Relaxed structures: P41212 TeO2(101) on I41/amd ZrSiO4(110)

2 cells of TeO2(101) on 3 of ZrSiO4(110), with [010] along [1-10]; the film is strained by +0.1% and −2.2% in the plane and +1.4% along its normal. The learned potential PET-MAD placed the film on the substrate, for up to three pairs of terminations. DFT then relaxed up to 6 Å on each side of the interface, with the rest of the substrate held and the rest of the film rigid, and the same atoms of each slab alone.

The strained slab of P41212 TeO2(101) alone (80 O and 40 Te atoms), relaxed in r2SCAN+rVV10:
120
Lattice="-7.8639 5.0422 0 -0.9175 -10.0844 0 0 0 33.6" pbc="T T F"
O -2.507 -6.234 7.2
O -6.44 -3.713 7.2
Te -0.845 -5.241 7.331
Te -4.778 -2.72 7.331
O -3.037 -1.39 7.451
O -6.969 1.131 7.451
O -2.858 1.448 7.7
O -6.79 3.969 7.7
Te -4.267 -6.85 8.047
Te -8.199 -4.33 8.047
O -1.604 -3.878 8.38
O -5.537 -1.356 8.38
O -4.285 -3.857 8.832
O -8.216 -1.336 8.832
Te -2.949 -0.229 8.921
Te -6.881 2.292 8.921
O -1.095 0.024 9.196
O -5.026 2.545 9.196
O -3.539 -6.543 9.77
O -7.472 -4.022 9.77
Te -2.798 -3.823 10.096
O -2.45 -2 10.118
Te -6.73 -1.302 10.096
O -6.381 0.521 10.119
Te -2.472 -7.681 11.264
Te -6.404 -5.16 11.264
O -4.363 -3.361 11.447
O -8.295 -0.84 11.447
O -3.01 1.218 11.397
O -6.942 3.739 11.397
O -0.847 -3.259 11.946
O -4.779 -0.738 11.945
Te -1.005 -1.389 12.264
Te -4.937 1.132 12.264
O -2.999 -6.3 12.428
O -6.931 -3.779 12.428
O -1.797 -8.696 12.981
O -5.729 -6.175 12.981
Te -0.547 -4.979 13.115
Te -4.479 -2.458 13.115
O -2.723 -1.855 13.445
O -6.655 0.666 13.445
O -3.725 -4.256 13.959
O -7.656 -1.735 13.959
O -0.172 -1.194 13.959
O -4.104 1.327 13.959
Te -4.237 -6.06 14.137
Te -8.169 -3.539 14.137
Te -2.955 0.239 15.371
Te -6.887 2.76 15.371
O -1.767 -7.95 15.528
O -5.699 -5.429 15.528
O -0.494 -3.456 15.511
O -4.426 -0.935 15.511
O -2.245 -5.394 16.073
O -6.177 -2.873 16.073
Te -2.391 -3.535 16.39
Te -6.323 -1.014 16.39
O -3.454 1.643 16.529
O -7.386 4.164 16.529
O -2.252 -0.753 17.082
O -6.184 1.768 17.082
Te -1.92 -7.12 17.216
Te -5.852 -4.599 17.216
O -4.096 -3.996 17.545
O -8.028 -1.475 17.545
O -1.165 -8.918 18.06
O -5.098 -6.397 18.06
O -1.545 -3.335 18.06
O -5.477 -0.814 18.06
Te -0.761 -0.638 18.237
Te -4.693 1.884 18.237
Te -4.328 -1.902 19.472
Te -8.26 0.619 19.472
O -1.867 -5.597 19.612
O -5.799 -3.076 19.612
O -2.222 -0.007 19.629
O -6.154 2.514 19.629
O -3.618 -7.535 20.174
O -7.55 -5.014 20.174
Te -3.764 -5.676 20.491
Te -7.696 -3.155 20.491
O -0.895 -3.019 20.629
O -4.827 -0.498 20.629
O -3.625 -2.894 21.182
O -7.557 -0.373 21.182
Te -2.375 0.823 21.316
Te -6.307 3.344 21.316
O -1.528 -8.631 21.662
O -5.46 -6.11 21.662
O -2.883 -5.4 22.151
O -6.815 -2.879 22.151
O -1.634 -0.992 22.171
O -5.566 1.529 22.171
Te -2.123 -2.8 22.343
Te -6.055 -0.279 22.343
O -3.361 -7.702 23.486
Te -1.831 -6.639 23.528
O -7.292 -5.181 23.486
Te -5.763 -4.117 23.528
O -3.598 -2.306 23.844
O -7.53 0.215 23.844
O -3.699 0.291 24.408
O -7.631 2.812 24.408
Te -0.323 -0.43 24.684
Te -4.255 2.091 24.684
O -2.446 -5.251 24.767
O -6.377 -2.73 24.767
O -1.313 -7.72 25.247
O -5.245 -5.199 25.247
Te -3.64 -1.502 25.571
Te -7.572 1.019 25.571
O -1.807 -1.211 25.929
O -5.739 1.31 25.929
O -4.145 -7.435 26.157
O -8.077 -4.914 26.157
Te -3.668 -5.302 26.299
Te -7.6 -2.781 26.299
O -3.487 -3.368 26.432
O -7.419 -0.847 26.432
